Relaxed structures from a DFT study of Cr(CO)6 adsorbed on bare Rh(111)

They can include metastable forms and reference structures, such as a clean host or a free molecule. Learned potentials proposed many of the starting structures, and made any amorphous part.

A slab (C6CrO6Rh64), relaxed in r2SCAN+rVV10 with the first 32 atoms held:
77
Lattice="10.7142 0 0 -5.3571 9.2788 0 0 0 27" pbc="T T F"
Rh 0 1.546 5
Rh 2.679 1.546 5
Rh 5.357 1.546 5
Rh 8.036 1.546 5
Rh -1.339 3.866 5
Rh 1.339 3.866 5
Rh 4.018 3.866 5
Rh 6.696 3.866 5
Rh -2.679 6.186 5
Rh 0 6.186 5
Rh 2.679 6.186 5
Rh 5.357 6.186 5
Rh -4.018 8.506 5
Rh -1.339 8.506 5
Rh 1.339 8.506 5
Rh 4.018 8.506 5
Rh 1.339 0.773 7.187
Rh 4.018 0.773 7.187
Rh 6.696 0.773 7.187
Rh 9.375 0.773 7.187
Rh 0 3.093 7.187
Rh 2.679 3.093 7.187
Rh 5.357 3.093 7.187
Rh 8.036 3.093 7.187
Rh -1.339 5.413 7.187
Rh 1.339 5.413 7.187
Rh 4.018 5.413 7.187
Rh 6.696 5.413 7.187
Rh -2.679 7.732 7.187
Rh 0 7.732 7.187
Rh 2.679 7.732 7.187
Rh 5.357 7.732 7.187
Rh 2.673 0.003 9.336
Rh 5.352 0.002 9.336
Rh 8.031 0.002 9.334
Rh 10.709 0.004 9.34
Rh 1.333 2.322 9.338
Rh 4.013 2.323 9.336
Rh 6.692 2.324 9.338
Rh 9.371 2.322 9.338
Rh -0.005 4.643 9.338
Rh 2.674 4.643 9.334
Rh 5.354 4.641 9.34
Rh 8.03 4.642 9.338
Rh -1.343 6.961 9.338
Rh 1.333 6.961 9.341
Rh 4.013 6.962 9.335
Rh 6.691 6.962 9.335
Rh 5.348 1.549 11.489
Rh 8.026 1.547 11.486
Rh -0.007 1.55 11.505
Rh 2.674 1.55 11.49
Rh -1.347 3.871 11.487
Rh 1.335 3.871 11.486
Rh 4.006 3.869 11.491
Rh 6.688 3.87 11.504
Rh -2.689 6.192 11.486
Rh -0.008 6.191 11.505
Rh 2.675 6.189 11.49
Rh 5.349 6.194 11.49
Rh -4.023 8.507 11.49
Rh -1.348 8.513 11.49
Rh 1.333 8.514 11.49
Rh 4.008 8.508 11.49
O -0.08 1.639 14.363
O 6.778 3.878 14.361
O -0.071 6.099 14.358
C -0.575 2.5 14.932
C 7.771 3.876 14.931
C -0.569 5.24 14.928
Cr -1.362 3.873 15.974
C 8.578 2.539 17.077
C 0.185 3.872 17.073
C -2.131 5.215 17.072
O 8.112 1.736 17.741
O 1.116 3.872 17.733
O -2.594 6.023 17.732

A slab (C6CrO6Rh64), relaxed in r2SCAN+rVV10 with the first 32 atoms held:
77
Lattice="10.7142 0 0 -5.3571 9.2788 0 0 0 27" pbc="T T F"
Rh 0 1.546 5
Rh 2.679 1.546 5
Rh 5.357 1.546 5
Rh 8.036 1.546 5
Rh -1.339 3.866 5
Rh 1.339 3.866 5
Rh 4.018 3.866 5
Rh 6.696 3.866 5
Rh -2.679 6.186 5
Rh 0 6.186 5
Rh 2.679 6.186 5
Rh 5.357 6.186 5
Rh -4.018 8.506 5
Rh -1.339 8.506 5
Rh 1.339 8.506 5
Rh 4.018 8.506 5
Rh 1.339 0.773 7.187
Rh 4.018 0.773 7.187
Rh 6.696 0.773 7.187
Rh 9.375 0.773 7.187
Rh 0 3.093 7.187
Rh 2.679 3.093 7.187
Rh 5.357 3.093 7.187
Rh 8.036 3.093 7.187
Rh -1.339 5.413 7.187
Rh 1.339 5.413 7.187
Rh 4.018 5.413 7.187
Rh 6.696 5.413 7.187
Rh -2.679 7.732 7.187
Rh 0 7.732 7.187
Rh 2.679 7.732 7.187
Rh 5.357 7.732 7.187
Rh 2.674 0.003 9.334
Rh 5.353 0.003 9.336
Rh 8.031 0.003 9.335
Rh 10.709 0.003 9.336
Rh 1.335 2.322 9.339
Rh 4.012 2.322 9.339
Rh 6.691 2.323 9.336
Rh 9.37 2.322 9.335
Rh -0.005 4.643 9.339
Rh 2.674 4.642 9.338
Rh 5.352 4.643 9.34
Rh 8.031 4.641 9.335
Rh -1.344 6.962 9.334
Rh 1.333 6.961 9.34
Rh 4.014 6.961 9.34
Rh 6.691 6.962 9.334
Rh -0.01 1.55 11.491
Rh 2.671 1.55 11.5
Rh 5.352 1.55 11.491
Rh 8.028 1.551 11.491
Rh -1.349 3.869 11.491
Rh 1.332 3.871 11.491
Rh 4.01 3.871 11.491
Rh 6.691 3.868 11.491
Rh -2.686 6.189 11.484
Rh -0.009 6.191 11.499
Rh 2.671 6.19 11.491
Rh 5.35 6.191 11.501
Rh -4.027 8.511 11.483
Rh -1.346 8.511 11.484
Rh 1.332 8.512 11.491
Rh 4.01 8.513 11.491
O 2.643 1.059 14.443
O 5.752 6.45 14.436
O -0.476 6.454 14.459
C 2.637 0.059 14.998
C -1.346 6.954 15.008
C 6.616 6.953 14.993
Cr -2.729 7.749 16.037
C -2.735 6.207 17.139
C -4.071 8.523 17.129
C -1.4 8.52 17.147
O -2.739 5.28 17.804
O -4.878 8.988 17.789
O -0.601 8.983 17.818

A slab (C6CrO6Rh64), relaxed in r2SCAN+rVV10 with the first 32 atoms held:
77
Lattice="10.7142 0 0 -5.3571 9.2788 0 0 0 27" pbc="T T F"
Rh 0 1.546 5
Rh 2.679 1.546 5
Rh 5.357 1.546 5
Rh 8.036 1.546 5
Rh -1.339 3.866 5
Rh 1.339 3.866 5
Rh 4.018 3.866 5
Rh 6.696 3.866 5
Rh -2.679 6.186 5
Rh 0 6.186 5
Rh 2.679 6.186 5
Rh 5.357 6.186 5
Rh -4.018 8.506 5
Rh -1.339 8.506 5
Rh 1.339 8.506 5
Rh 4.018 8.506 5
Rh 1.339 0.773 7.187
Rh 4.018 0.773 7.187
Rh 6.696 0.773 7.187
Rh 9.375 0.773 7.187
Rh 0 3.093 7.187
Rh 2.679 3.093 7.187
Rh 5.357 3.093 7.187
Rh 8.036 3.093 7.187
Rh -1.339 5.413 7.187
Rh 1.339 5.413 7.187
Rh 4.018 5.413 7.187
Rh 6.696 5.413 7.187
Rh -2.679 7.732 7.187
Rh 0 7.732 7.187
Rh 2.679 7.732 7.187
Rh 5.357 7.732 7.187
Rh 2.678 0.011 9.326
Rh 5.357 0.005 9.341
Rh 8.04 0.017 9.336
Rh 1.323 2.319 9.341
Rh 4.009 2.315 9.337
Rh 6.707 2.322 9.331
Rh 9.359 2.318 9.34
Rh -0.012 4.63 9.348
Rh 2.669 4.639 9.33
Rh 5.369 4.638 9.329
Rh -4.013 6.965 9.338
Rh -1.332 6.959 9.33
Rh 1.329 6.96 9.331
Rh 4.017 6.976 9.333
Rh -0.003 0.024 9.353
Rh -2.664 4.632 9.355
Rh 2.679 1.571 11.49
Rh 8.021 1.555 11.512
Rh 1.376 3.898 11.473
Rh 4.022 3.878 11.482
Rh 6.664 3.889 11.489
Rh -2.693 6.208 11.487
Rh 0.009 6.183 11.48
Rh 2.685 6.193 11.485
Rh 5.348 6.193 11.482
Rh -4.011 8.492 11.482
Rh 4.017 8.494 11.495
Rh 0.036 1.544 11.625
Rh 5.351 1.582 11.553
Rh -1.367 8.498 11.555
Rh 1.37 8.491 11.558
Rh -1.333 3.899 11.658
C -0.003 9.264 12.891
C 0.487 1.601 13.567
Cr 9.245 2.173 13.648
C -1.15 4.235 13.59
O 5.374 0.004 14.072
O 1.48 1.363 14.147
C 8.86 0.422 14.234
C 7.51 2.644 14.23
O -0.975 5.185 14.252
O 6.496 2.936 14.675
O 3.273 8.672 14.683
C -0.885 2.529 15.383
O -0.501 2.758 16.432

A slab (C6CrO6Rh64), relaxed in r2SCAN+rVV10 with the first 32 atoms held:
77
Lattice="10.7142 0 0 -5.3571 9.2788 0 0 0 27" pbc="T T F"
Rh 0 1.546 5
Rh 2.679 1.546 5
Rh 5.357 1.546 5
Rh 8.036 1.546 5
Rh -1.339 3.866 5
Rh 1.339 3.866 5
Rh 4.018 3.866 5
Rh 6.696 3.866 5
Rh -2.679 6.186 5
Rh 0 6.186 5
Rh 2.679 6.186 5
Rh 5.357 6.186 5
Rh -4.018 8.506 5
Rh -1.339 8.506 5
Rh 1.339 8.506 5
Rh 4.018 8.506 5
Rh 1.339 0.773 7.187
Rh 4.018 0.773 7.187
Rh 6.696 0.773 7.187
Rh 9.375 0.773 7.187
Rh 0 3.093 7.187
Rh 2.679 3.093 7.187
Rh 5.357 3.093 7.187
Rh 8.036 3.093 7.187
Rh -1.339 5.413 7.187
Rh 1.339 5.413 7.187
Rh 4.018 5.413 7.187
Rh 6.696 5.413 7.187
Rh -2.679 7.732 7.187
Rh 0 7.732 7.187
Rh 2.679 7.732 7.187
Rh 5.357 7.732 7.187
Rh 2.674 0.004 9.337
Rh 5.352 0.003 9.336
Rh 8.031 0.003 9.333
Rh 10.71 0.004 9.337
Rh 1.333 2.321 9.34
Rh 4.014 2.322 9.339
Rh 6.691 2.323 9.336
Rh 9.371 2.323 9.337
Rh -0.004 4.642 9.337
Rh 2.674 4.644 9.339
Rh 5.352 4.642 9.337
Rh 8.031 4.642 9.336
Rh -1.344 6.962 9.336
Rh 1.334 6.961 9.337
Rh 4.013 6.961 9.336
Rh 6.691 6.962 9.337
Rh 2.672 1.55 11.491
Rh 8.027 1.549 11.485
Rh -0.008 1.551 11.502
Rh 5.35 1.55 11.499
Rh -1.348 3.873 11.491
Rh 1.331 3.871 11.49
Rh 4.011 3.871 11.492
Rh 6.69 3.872 11.491
Rh -2.686 6.19 11.492
Rh -0.01 6.19 11.491
Rh 2.671 6.191 11.5
Rh 5.352 6.19 11.491
Rh -4.024 8.507 11.491
Rh -1.348 8.508 11.491
Rh 1.333 8.511 11.485
Rh 4.008 8.51 11.485
O -0.389 1.331 14.413
O 5.836 1.317 14.481
O 2.714 6.722 14.465
C 6.714 0.825 15.026
C 9.467 0.831 14.982
C 2.73 7.725 15.015
Cr 8.109 0.04 16.045
C 8.126 1.589 17.137
C 4.108 8.552 17.125
C 1.439 8.555 17.178
O 8.136 2.52 17.797
O 4.923 8.091 17.777
O 0.65 8.096 17.863

A slab (C6CrO6Rh64), relaxed in r2SCAN+rVV10 with the first 32 atoms held:
77
Lattice="10.7142 0 0 -5.3571 9.2788 0 0 0 27" pbc="T T F"
Rh 0 1.546 5
Rh 2.679 1.546 5
Rh 5.357 1.546 5
Rh 8.036 1.546 5
Rh -1.339 3.866 5
Rh 1.339 3.866 5
Rh 4.018 3.866 5
Rh 6.696 3.866 5
Rh -2.679 6.186 5
Rh 0 6.186 5
Rh 2.679 6.186 5
Rh 5.357 6.186 5
Rh -4.018 8.506 5
Rh -1.339 8.506 5
Rh 1.339 8.506 5
Rh 4.018 8.506 5
Rh 1.339 0.773 7.187
Rh 4.018 0.773 7.187
Rh 6.696 0.773 7.187
Rh 9.375 0.773 7.187
Rh 0 3.093 7.187
Rh 2.679 3.093 7.187
Rh 5.357 3.093 7.187
Rh 8.036 3.093 7.187
Rh -1.339 5.413 7.187
Rh 1.339 5.413 7.187
Rh 4.018 5.413 7.187
Rh 6.696 5.413 7.187
Rh -2.679 7.732 7.187
Rh 0 7.732 7.187
Rh 2.679 7.732 7.187
Rh 5.357 7.732 7.187
Rh 5.364 0 9.319
Rh 8.021 0.005 9.339
Rh 1.333 2.315 9.323
Rh 4.019 2.31 9.322
Rh 6.699 2.308 9.335
Rh -0.015 4.644 9.335
Rh 2.666 4.642 9.313
Rh 5.365 4.639 9.335
Rh -4.002 6.962 9.339
Rh 1.312 6.959 9.343
Rh 4.011 6.969 9.337
Rh 9.362 2.321 9.362
Rh 8.023 4.638 9.359
Rh -1.334 6.977 9.374
Rh -2.659 9.268 9.355
Rh 5.342 9.27 9.362
Rh 2.645 1.574 11.479
Rh 5.299 1.659 11.482
Rh 1.364 3.857 11.466
Rh 3.974 3.902 11.466
Rh 6.669 3.933 11.546
Rh -2.687 6.22 11.493
Rh 2.696 6.151 11.463
Rh 5.36 6.196 11.472
Rh 1.395 8.432 11.499
Rh -3.996 8.514 11.499
Rh 4.065 8.463 11.549
Rh 0.021 1.53 11.563
Rh -1.356 3.87 11.552
Rh 7.991 1.524 11.66
Rh 0.004 6.149 11.668
Rh -1.303 8.566 11.752
C -1.284 2.34 12.931
C 2.244 8.928 13.332
Cr 5.801 0.301 13.423
C 6.103 2.173 13.351
C 0.006 5.873 13.474
O 6.338 3.306 13.688
O 3.331 8.542 13.688
C -1.375 8.764 13.776
O -1.249 2.377 14.111
O -2.212 8.441 14.522
O 0.023 5.717 14.61
C 6.011 0.44 15.288
O 6.157 0.545 16.413

A slab (C6CrO6Rh64), relaxed in rev-vdW-DF2 with the first 32 atoms held:
77
Lattice="10.7806 0 0 -5.3903 9.3363 0 0 0 27.1674" pbc="T T F"
Rh 0 1.556 5.031
Rh 2.696 1.556 5.031
Rh 5.39 1.556 5.031
Rh 8.086 1.556 5.031
Rh -1.347 3.89 5.031
Rh 1.347 3.89 5.031
Rh 4.043 3.89 5.031
Rh 6.737 3.89 5.031
Rh -2.696 6.224 5.031
Rh 0 6.224 5.031
Rh 2.696 6.224 5.031
Rh 5.39 6.224 5.031
Rh -4.043 8.559 5.031
Rh -1.347 8.559 5.031
Rh 1.347 8.559 5.031
Rh 4.043 8.559 5.031
Rh 1.347 0.778 7.232
Rh 4.043 0.778 7.232
Rh 6.737 0.778 7.232
Rh 9.433 0.778 7.232
Rh 0 3.112 7.232
Rh 2.696 3.112 7.232
Rh 5.39 3.112 7.232
Rh 8.086 3.112 7.232
Rh -1.347 5.447 7.232
Rh 1.347 5.447 7.232
Rh 4.043 5.447 7.232
Rh 6.738 5.447 7.232
Rh -2.696 7.78 7.232
Rh 0 7.78 7.232
Rh 2.696 7.78 7.232
Rh 5.39 7.78 7.232
Rh 2.689 0.003 9.397
Rh 5.385 0.003 9.397
Rh 8.08 0.003 9.396
Rh 10.775 0.004 9.399
Rh 1.341 2.337 9.398
Rh 4.037 2.338 9.397
Rh 6.732 2.338 9.398
Rh 9.428 2.337 9.397
Rh -0.005 4.672 9.397
Rh 2.69 4.672 9.396
Rh 5.385 4.671 9.399
Rh 8.079 4.671 9.397
Rh -1.352 7.005 9.398
Rh 1.342 7.005 9.399
Rh 4.037 7.005 9.397
Rh 6.732 7.005 9.397
Rh -0.008 1.561 11.569
Rh 2.689 1.56 11.563
Rh 5.382 1.56 11.563
Rh 8.077 1.559 11.561
Rh -1.355 3.895 11.559
Rh 1.341 3.895 11.56
Rh 4.033 3.894 11.564
Rh 6.731 3.894 11.568
Rh -2.704 6.229 11.562
Rh -0.008 6.228 11.569
Rh 2.689 6.228 11.563
Rh 5.383 6.23 11.564
Rh -4.049 8.561 11.563
Rh -1.356 8.564 11.564
Rh 1.34 8.564 11.564
Rh 4.034 8.562 11.563
O -0.019 1.627 14.687
O 6.944 3.849 14.743
O -0.014 6.052 14.715
C -0.497 2.472 15.307
C 7.929 3.841 15.341
C -0.493 5.199 15.323
Cr -1.267 3.83 16.39
C 8.748 2.482 17.49
C 0.295 3.821 17.472
C -2.028 5.167 17.506
O 1.24 3.816 18.127
O 8.285 1.668 18.157
O -2.49 5.975 18.181

A slab (C6CrO6Rh64), relaxed in vdW-DF2 with the first 32 atoms held:
77
Lattice="11.1738 0 0 -5.5869 9.6768 0 0 0 28.1583" pbc="T T F"
Rh 0 1.612 5.215
Rh 2.794 1.612 5.215
Rh 5.587 1.612 5.215
Rh 8.381 1.612 5.215
Rh -1.396 4.032 5.215
Rh 1.396 4.032 5.215
Rh 4.19 4.032 5.215
Rh 6.983 4.032 5.215
Rh -2.794 6.451 5.215
Rh 0 6.451 5.215
Rh 2.794 6.451 5.215
Rh 5.587 6.451 5.215
Rh -4.19 8.871 5.215
Rh -1.396 8.871 5.215
Rh 1.396 8.871 5.215
Rh 4.19 8.871 5.215
Rh 1.396 0.806 7.495
Rh 4.19 0.806 7.495
Rh 6.983 0.806 7.495
Rh 9.777 0.806 7.495
Rh 0 3.226 7.495
Rh 2.794 3.226 7.495
Rh 5.587 3.226 7.495
Rh 8.381 3.226 7.495
Rh -1.396 5.645 7.495
Rh 1.396 5.645 7.495
Rh 4.19 5.645 7.495
Rh 6.983 5.645 7.495
Rh -2.794 8.064 7.495
Rh 0 8.064 7.495
Rh 2.794 8.064 7.495
Rh 5.587 8.064 7.495
Rh 2.788 0.003 9.736
Rh 5.581 0.003 9.737
Rh 8.375 0.003 9.736
Rh 11.168 0.004 9.738
Rh 1.391 2.422 9.736
Rh 4.185 2.423 9.737
Rh 6.978 2.423 9.737
Rh 9.772 2.421 9.735
Rh -0.005 4.843 9.735
Rh 2.789 4.842 9.735
Rh 5.582 4.841 9.738
Rh 8.374 4.842 9.735
Rh -1.401 7.261 9.737
Rh 1.391 7.261 9.738
Rh 4.185 7.261 9.736
Rh 6.977 7.261 9.736
Rh -0.008 1.618 11.988
Rh 2.787 1.617 11.984
Rh 5.579 1.617 11.984
Rh 8.372 1.616 11.982
Rh -1.404 4.037 11.978
Rh 1.391 4.037 11.981
Rh 4.181 4.036 11.985
Rh 6.977 4.037 11.988
Rh -2.802 6.456 11.982
Rh -0.008 6.455 11.988
Rh 2.787 6.455 11.984
Rh 5.579 6.457 11.985
Rh -4.197 8.873 11.984
Rh -1.405 8.876 11.984
Rh 1.389 8.877 11.984
Rh 4.181 8.874 11.984
O 0.071 1.753 15.232
O 0.075 6.215 15.244
O 7.383 3.985 15.276
C -0.404 2.588 15.867
C 8.356 3.983 15.893
C -0.402 5.378 15.874
Cr -1.197 3.98 16.986
C 9.19 2.598 18.126
C 0.408 3.977 18.105
C -1.982 5.357 18.134
O 8.728 1.789 18.8
O 1.35 3.975 18.767
O -2.442 6.162 18.814

A slab (C6CrO6Rh64), relaxed in rev-vdW-DF2 with the first 32 atoms held:
77
Lattice="10.7806 0 0 -5.3903 9.3363 0 0 0 27.1674" pbc="T T F"
Rh 0 1.556 5.031
Rh 2.696 1.556 5.031
Rh 5.39 1.556 5.031
Rh 8.086 1.556 5.031
Rh -1.347 3.89 5.031
Rh 1.347 3.89 5.031
Rh 4.043 3.89 5.031
Rh 6.737 3.89 5.031
Rh -2.696 6.224 5.031
Rh 0 6.224 5.031
Rh 2.696 6.224 5.031
Rh 5.39 6.224 5.031
Rh -4.043 8.559 5.031
Rh -1.347 8.559 5.031
Rh 1.347 8.559 5.031
Rh 4.043 8.559 5.031
Rh 1.347 0.778 7.232
Rh 4.043 0.778 7.232
Rh 6.737 0.778 7.232
Rh 9.433 0.778 7.232
Rh 0 3.112 7.232
Rh 2.696 3.112 7.232
Rh 5.39 3.112 7.232
Rh 8.086 3.112 7.232
Rh -1.347 5.447 7.232
Rh 1.347 5.447 7.232
Rh 4.043 5.447 7.232
Rh 6.738 5.447 7.232
Rh -2.696 7.78 7.232
Rh 0 7.78 7.232
Rh 2.696 7.78 7.232
Rh 5.39 7.78 7.232
Rh 5.394 0 9.382
Rh 8.07 0.004 9.403
Rh 1.341 2.33 9.384
Rh 4.043 2.326 9.382
Rh 6.739 2.324 9.398
Rh 9.42 2.336 9.416
Rh -0.015 4.673 9.396
Rh 2.682 4.671 9.373
Rh 5.396 4.668 9.394
Rh 8.072 4.666 9.419
Rh -4.029 7.006 9.398
Rh -1.342 7.02 9.434
Rh 1.321 7.002 9.404
Rh 4.034 7.012 9.396
Rh -2.677 9.327 9.416
Rh 5.374 9.328 9.42
Rh 1.373 3.881 11.538
Rh 4.001 3.924 11.537
Rh 2.712 6.189 11.534
Rh 5.392 6.234 11.544
Rh 0.021 1.54 11.63
Rh 2.663 1.582 11.552
Rh 5.336 1.662 11.557
Rh -1.363 3.895 11.62
Rh 6.708 3.955 11.614
Rh -2.707 6.254 11.564
Rh 1.402 8.489 11.578
Rh 4.086 8.515 11.614
Rh -4.026 8.565 11.568
Rh 8.046 1.538 11.702
Rh 0.003 6.188 11.731
Rh -1.322 8.611 11.81
C -1.302 2.35 13.002
Cr 5.794 0.28 13.512
C 6.102 2.161 13.452
C 0.005 5.894 13.549
C 2.203 8.931 13.452
O 6.356 3.293 13.796
O 3.297 8.569 13.817
C -1.405 8.794 13.865
O -1.277 2.377 14.189
O -2.254 8.457 14.603
O 0.02 5.728 14.691
C 6.004 0.41 15.384
O 6.151 0.505 16.518

A slab (C6CrO6Rh64), relaxed in vdW-DF2 with the first 32 atoms held:
77
Lattice="11.1738 0 0 -5.5869 9.6768 0 0 0 28.1583" pbc="T T F"
Rh 0 1.612 5.215
Rh 2.794 1.612 5.215
Rh 5.587 1.612 5.215
Rh 8.381 1.612 5.215
Rh -1.396 4.032 5.215
Rh 1.396 4.032 5.215
Rh 4.19 4.032 5.215
Rh 6.983 4.032 5.215
Rh -2.794 6.451 5.215
Rh 0 6.451 5.215
Rh 2.794 6.451 5.215
Rh 5.587 6.451 5.215
Rh -4.19 8.871 5.215
Rh -1.396 8.871 5.215
Rh 1.396 8.871 5.215
Rh 4.19 8.871 5.215
Rh 1.396 0.806 7.495
Rh 4.19 0.806 7.495
Rh 6.983 0.806 7.495
Rh 9.777 0.806 7.495
Rh 0 3.226 7.495
Rh 2.794 3.226 7.495
Rh 5.587 3.226 7.495
Rh 8.381 3.226 7.495
Rh -1.396 5.645 7.495
Rh 1.396 5.645 7.495
Rh 4.19 5.645 7.495
Rh 6.983 5.645 7.495
Rh -2.794 8.064 7.495
Rh 0 8.064 7.495
Rh 2.794 8.064 7.495
Rh 5.587 8.064 7.495
Rh 11.167 0.003 9.729
Rh 1.391 2.421 9.726
Rh 4.192 2.401 9.739
Rh 6.979 2.406 9.736
Rh 9.766 2.425 9.746
Rh -2.791 4.843 9.724
Rh 2.778 4.844 9.72
Rh 5.585 4.836 9.718
Rh -0.007 4.851 9.745
Rh -4.175 7.261 9.729
Rh 4.172 7.263 9.72
Rh -0.005 9.671 9.738
Rh -1.383 7.272 9.786
Rh 1.36 7.27 9.777
Rh -2.777 9.67 9.75
Rh 2.767 9.674 9.751
Rh 2.757 1.642 11.974
Rh 5.571 1.681 12.032
Rh -1.426 4.045 12.049
Rh 1.44 4.027 11.957
Rh 4.178 4.051 11.962
Rh 6.94 4.07 11.958
Rh -2.825 6.438 11.968
Rh 2.818 6.445 11.967
Rh 5.579 6.455 11.963
Rh 4.198 8.831 11.956
Rh -4.228 8.872 11.967
Rh 0.024 1.594 12.069
Rh 8.354 1.608 12.058
Rh 1.425 8.868 12.075
Rh 0.011 6.403 12.225
Rh -1.436 8.888 12.207
C -1.381 2.41 13.433
Cr 5.696 0.191 14.145
C 0.043 6.132 14.079
C -1.807 8.926 14.187
C 6.099 2.001 14.641
O 9.768 2.419 14.622
C 1.836 9.137 14.579
O -2.676 8.564 14.896
O 6.314 3.052 15.084
O 2.811 8.711 15.05
O 0.068 5.98 15.225
C -0.179 9.652 16.047
O -0.332 9.527 17.179
